Computed properties of CsTlI2 (P-3m1)

CsTlI2 was built from CsTlBr2 (P-3m1; itself a randomly generated crystal) by replacing Br by I.

PBE: plane-wave DFT (VASP), gave the structure
G0W0@PBE: many-body GW (ABINIT), at the PBE geometry
PET-MAD-S 1.6: machine-learned potential, relaxed for itself
SCAN: meta-GGA DFT (GPAW), relaxed for itself

Computing times, on virtual CPUs of a shared server
Method | k-points | One run
PBE (VASP) | 7×7×3 | not given
SCAN (GPAW) | 7×7×3 | 2.2 min on 2 CPUs
PBE0@PBE (GPAW) | 4×4×2 | 46 s on 2 CPUs
G0W0@PBE (ABINIT) | 3×3×2 | not given
PET-MAD-S 1.6 | n/a | under 1 s on 1 CPU
One run is the wall time to compute the 4-atom cell from scratch, at fixed geometry with those k-points, plus any analysis of its bands, orbitals and charges, which differs between methods.

The G0W0@PBE gap is rough, as its k-mesh is coarse. Spin-orbit coupling is left out of the properties listed below, though the crystal holds I and Tl. The formation energy's elemental references include the I2 molecule.

The crystal is trigonal, P-3m1 (No. 164), with a = 5.185 Å, c = 9.019 Å. Its sites are I 2d (2/3, 1/3, 0.274); Cs 1a (0, 0, 0); Tl 1b (0, 0, 1/2). Tl has 6 I at 3.62 Å.

Property | Method and value
Band gap (eV) | PBE gives 2.87, G0W0@PBE gives 4.37, SCAN gives 3.13
Formation energy (eV/atom) | PBE gives −1.193, PET-MAD-S 1.6 gives −1.370
Volume per atom (Å³) | PBE gives 52.49, PET-MAD-S 1.6 gives 50.25, SCAN gives 50.12
Bulk modulus (GPa) | PBE gives 11, PET-MAD-S 1.6 gives 12
Harmonic-mean electron mass (m_e) | PBE gives 0.404, SCAN gives 0.407
Harmonic-mean hole mass (m_e) | PBE gives 1.31, SCAN gives 1.21
Mean electronic permittivity | PBE gives 3.68

In PBE the gap is indirect; the valence edge is mainly I p; the conduction edge is mainly Tl p.

At 0 K, PBE finds a vibration that is very soft or unstable, though PBEsol in the program GPAW finds no imaginary vibration at the zone centre.